Relaxed surfaces of PBH4 (Amm2)

Miller indices refer to the conventional cell with roughly a = 3.2 Å, b = 8.5 Å, c = 4.8 Å. A slab's termination, or an adsorbate's site, needn't be the most stable one. Unless it was free, the lattice is the bulk crystal's, which may come from another functional.

A (010) slab (4 B, 16 H and 4 P atoms), relaxed in r2SCAN+rVV10:
24
Lattice="3.2343 0 0 0 4.6509 0 0 0 27.7473" pbc="T T F"
H 0 3.253 6.77
H 1.617 1.213 6.895
B 1.617 0.53 7.891
P 0 4.13 7.871
H 1.617 1.193 8.9
H 0 3.189 8.918
H 0 0.872 10.806
H 1.617 3.507 10.869
P 0 1.783 11.878
B 1.617 2.836 11.874
H 1.617 3.517 12.871
H 0 0.88 12.958
H 0 3.205 14.79
H 1.617 1.192 14.876
B 1.617 0.51 15.874
P 0 4.108 15.869
H 1.617 1.181 16.879
H 0 3.197 16.941
H 0 0.864 18.829
H 1.617 3.518 18.847
P 0 1.804 19.876
B 1.617 2.856 19.857
H 1.617 3.538 20.852
H 0 0.927 20.977

A (031) slab (5 B, 20 H and 5 P atoms), relaxed in r2SCAN+rVV10 with the first 10 atoms held:
30
Lattice="3.2343 0 0 0 8.0342 0 0 0 25.9795" pbc="T T F"
B 1.617 4.49 11.034
H 0 7.36 11.434
H 1.617 4.581 12.239
H 1.617 1.578 12.807
P 0 7.613 12.818
B 1.617 0.495 13.341
H 0 6.292 13.303
H 0 3.364 13.74
H 1.617 0.585 14.546
P 0 3.617 15.125
H 0 7.041 6.824
H 1.617 1.411 7.865
P 0 7.479 8.168
B 1.617 0.42 8.553
H 0 6.227 8.817
H 0 3.248 9.168
H 1.617 0.667 9.733
P 0 3.559 10.546
H 1.617 5.568 10.489
H 0 2.255 11.076
H 1.617 5.608 15.028
H 0 2.299 15.611
B 1.617 4.548 15.611
H 0 7.242 16.245
H 1.617 4.685 16.808
H 1.617 1.65 17.283
P 0 7.709 17.577
B 1.617 0.652 17.961
H 0 6.465 18.24
H 1.617 0.904 19.139
